Relaxed structures: I41/amd Sn(101) on P63/mmc CuS(0001)

4 cells of Sn(101) on 6 of CuS(0001), with [10-1] along [1-100]; the film is strained by −2.2% and −3.5% in the plane and +3.3% along its normal. The learned potential PET-MAD placed the film on the substrate, for up to three pairs of terminations. DFT then relaxed up to 6 Å on each side of the interface, with the rest of the substrate held and the rest of the film rigid, and the same atoms of each slab alone.

The interface (Cu36S36Sn40), relaxed in r2SCAN+rVV10:
112
Lattice="0 6.5038 0 -11.2649 0 0 0 0 43.2" pbc="T T F"
S -9.393 1.079 7.428
S -5.638 1.079 7.428
S -1.883 1.079 7.428
Cu -7.516 2.163 7.413
Cu -3.761 2.163 7.413
Cu -0.006 2.163 7.413
S -7.516 4.331 7.428
S -3.761 4.331 7.428
S -0.006 4.331 7.428
Cu -9.393 5.415 7.413
Cu -5.638 5.415 7.413
Cu -1.883 5.415 7.413
Cu -9.384 1.081 9.704
Cu -5.629 1.081 9.704
Cu -1.874 1.081 9.704
Cu -11.262 4.333 9.704
Cu -7.507 4.333 9.704
Cu -3.752 4.333 9.704
S -9.386 3.248 10.444
S -5.631 3.248 10.444
S -1.876 3.248 10.444
S -11.263 6.5 10.444
S -7.508 6.5 10.444
S -3.753 6.5 10.444
S -7.51 0 12.541
S -3.755 0 12.541
S 0 0 12.541
S -9.387 3.252 12.541
S -5.632 3.252 12.541
S -1.877 3.252 12.541
Cu -7.51 2.168 13.236
Cu -3.755 2.168 13.236
Cu 0 2.168 13.236
Cu -9.387 5.42 13.236
Cu -5.632 5.42 13.236
Cu -1.877 5.42 13.236
Cu -9.387 1.084 15.559
Cu -5.632 1.084 15.559
Cu -1.877 1.084 15.559
S -7.51 2.168 15.559
S -3.755 2.168 15.559
S 0 2.168 15.559
Cu -7.51 4.336 15.559
Cu -3.755 4.336 15.559
Cu 0 4.336 15.559
S -9.387 5.42 15.559
S -5.632 5.42 15.559
S -1.877 5.42 15.559
Cu -3.77 2.135 17.884
Cu -0.018 2.131 17.885
Cu -7.527 2.224 17.875
Cu -1.893 5.343 17.892
Cu -9.402 5.439 17.872
Cu -5.652 5.444 17.872
S -7.528 0.043 18.517
S -5.626 3.274 18.546
S -1.893 3.185 18.597
S -9.427 3.27 18.551
S -3.754 6.47 18.567
S -0.031 6.465 18.57
S -7.525 0.049 20.648
S -1.897 3.212 20.744
S -9.417 3.295 20.68
S -5.637 3.295 20.674
S -11.259 6.493 20.699
S -3.787 6.496 20.695
Cu -5.648 1.116 21.233
Cu -7.526 4.372 21.166
Cu -9.399 1.116 21.255
Cu -1.889 1.036 21.393
Cu -3.757 4.342 21.458
Cu -0.041 4.34 21.464
Sn -1.925 5.139 23.329
Sn -10.406 1.782 23.544
Sn -4.769 1.766 23.57
Sn -7.571 4.985 23.647
Sn -1.952 1.407 24.244
Sn -10.403 4.619 24.223
Sn -4.729 4.614 24.206
Sn -7.59 1.308 24.372
Sn -1.946 3.75 26.136
Sn -10.387 0.394 26.239
Sn -4.77 0.38 26.248
Sn -7.573 3.63 26.306
Sn -1.944 0.03 27.141
Sn -10.425 3.226 27.189
Sn -4.727 3.22 27.194
Sn -7.581 6.464 27.241
Sn -7.579 2.215 29.159
Sn -1.946 2.215 29.159
Sn -10.395 5.466 29.159
Sn -4.763 5.466 29.159
Sn -10.396 1.786 30.037
Sn -4.763 1.786 30.037
Sn -7.58 5.037 30.037
Sn -1.947 5.037 30.037
Sn -7.576 0.768 31.986
Sn -1.944 0.768 31.986
Sn -10.393 4.02 31.986
Sn -4.76 4.02 31.986
Sn -10.393 0.323 33.008
Sn -4.761 0.323 33.008
Sn -7.577 3.575 33.008
Sn -1.945 3.575 33.008
Sn -10.397 2.766 34.836
Sn -4.765 2.766 34.836
Sn -7.581 6.018 34.836
Sn -1.949 6.018 34.836
Sn -7.583 2.336 35.818
Sn -1.95 2.336 35.818
Sn -10.399 5.588 35.818
Sn -4.767 5.588 35.818

The strained slab of I41/amd Sn(101) alone (Sn40), relaxed in r2SCAN+rVV10:
40
Lattice="0 6.5038 0 -11.2649 0 0 0 0 25.6" pbc="T T F"
Sn -10.397 1.664 6.567
Sn -4.765 1.673 6.556
Sn -7.581 4.918 6.562
Sn -1.948 4.921 6.561
Sn -7.577 1.239 7.591
Sn -1.952 1.24 7.592
Sn -10.398 4.492 7.589
Sn -4.764 4.492 7.594
Sn -10.395 0.419 9.37
Sn -4.762 0.424 9.363
Sn -7.578 3.672 9.367
Sn -1.947 3.674 9.366
Sn -10.395 3.214 10.424
Sn -4.762 3.212 10.428
Sn -7.577 6.464 10.426
Sn -1.947 6.465 10.427
Sn -7.577 2.221 12.371
Sn -1.945 2.221 12.371
Sn -10.394 5.473 12.371
Sn -4.761 5.473 12.371
Sn -10.394 1.792 13.249
Sn -4.762 1.792 13.249
Sn -7.578 5.044 13.249
Sn -1.946 5.044 13.249
Sn -7.575 0.774 15.198
Sn -1.942 0.774 15.198
Sn -10.391 4.026 15.198
Sn -4.759 4.026 15.198
Sn -10.392 0.329 16.221
Sn -4.759 0.329 16.221
Sn -7.575 3.581 16.221
Sn -1.943 3.581 16.221
Sn -10.396 2.772 18.049
Sn -4.763 2.772 18.049
Sn -7.579 6.024 18.049
Sn -1.947 6.024 18.049
Sn -7.581 2.342 19.03
Sn -1.949 2.342 19.03
Sn -10.398 5.594 19.03
Sn -4.765 5.594 19.03

The interface (Cu36S36Sn40), relaxed in r2SCAN+rVV10:
112
Lattice="0 6.5038 0 -11.2649 0 0 0 0 43.2" pbc="T T F"
Cu -7.535 2.156 7.42
Cu -3.78 2.156 7.42
Cu -0.025 2.156 7.42
Cu -9.412 5.407 7.42
Cu -5.657 5.407 7.42
Cu -1.903 5.407 7.42
S -9.411 3.238 7.619
S -5.656 3.238 7.619
S -1.901 3.238 7.619
S -7.534 6.49 7.619
S -3.779 6.49 7.619
S -0.024 6.49 7.619
S -7.533 0.001 9.805
S -3.778 0.001 9.805
S -0.023 0.001 9.805
S -9.411 3.253 9.805
S -5.655 3.253 9.805
S -1.9 3.253 9.805
Cu -9.412 1.084 10.493
Cu -5.657 1.084 10.493
Cu -1.902 1.084 10.493
Cu -7.534 4.336 10.493
Cu -3.779 4.336 10.493
Cu -0.024 4.336 10.493
S -9.387 1.084 12.8
S -5.632 1.084 12.8
S -1.877 1.084 12.8
Cu -7.51 2.168 12.8
Cu -3.755 2.168 12.8
Cu 0 2.168 12.8
S -7.51 4.336 12.8
S -3.755 4.336 12.8
S 0 4.336 12.8
Cu -9.387 5.42 12.8
Cu -5.632 5.42 12.8
Cu -1.877 5.42 12.8
Cu -9.387 1.084 15.124
Cu -5.632 1.084 15.124
Cu -1.877 1.084 15.124
Cu -7.51 4.336 15.124
Cu -3.755 4.336 15.124
Cu 0 4.336 15.124
S -7.51 0 15.819
S -3.755 0 15.819
S 0 0 15.819
S -9.387 3.252 15.819
S -5.632 3.252 15.819
S -1.877 3.252 15.819
S -7.496 0.002 17.918
S -0.014 0.001 17.919
S -1.895 3.25 17.92
S -9.378 3.253 17.919
S -5.624 3.25 17.924
S -3.762 6.498 17.924
Cu -7.495 2.168 18.616
Cu -3.763 2.151 18.644
Cu -0.006 2.181 18.588
Cu -9.385 5.436 18.584
Cu -5.629 5.41 18.64
Cu -1.891 5.413 18.621
S -7.468 2.008 20.866
S -0.011 1.984 20.857
S -3.803 2.152 20.913
S -9.378 5.226 20.861
S -1.911 5.292 20.873
S -5.613 5.413 20.9
Cu -9.354 0.928 21.004
Cu -0.047 4.183 21.025
Cu -1.966 0.969 21.133
Cu -7.422 4.192 21.057
Cu -3.796 4.276 21.591
Cu -5.602 1.005 21.707
Sn -3.437 0.027 23.243
Sn -6.19 3.263 23.282
Sn -0.52 3.105 23.428
Sn -9.122 6.311 23.426
Sn -6.359 0.427 24.323
Sn -3.314 3.706 24.311
Sn -0.606 0.352 24.407
Sn -9.013 3.569 24.431
Sn -3.447 1.423 26.205
Sn -6.217 4.683 26.249
Sn -9.081 1.397 26.382
Sn -0.587 4.661 26.35
Sn -6.224 1.835 27.128
Sn -3.425 5.086 27.13
Sn -0.66 1.825 27.156
Sn -9.02 5.068 27.155
Sn -9.056 2.835 29.124
Sn -3.424 2.835 29.124
Sn -6.24 6.087 29.124
Sn -0.608 6.087 29.124
Sn -9.057 0.012 30.002
Sn -3.425 0.012 30.002
Sn -6.241 3.264 30.002
Sn -0.609 3.264 30.002
Sn -6.238 1.029 31.951
Sn -0.605 1.029 31.951
Sn -9.054 4.281 31.951
Sn -3.421 4.281 31.951
Sn -9.055 1.475 32.974
Sn -3.422 1.475 32.974
Sn -6.238 4.726 32.974
Sn -0.606 4.726 32.974
Sn -6.242 2.284 34.801
Sn -0.61 2.284 34.801
Sn -9.059 5.536 34.801
Sn -3.426 5.536 34.801
Sn -9.06 2.713 35.783
Sn -3.428 2.713 35.783
Sn -6.244 5.965 35.783
Sn -0.612 5.965 35.783
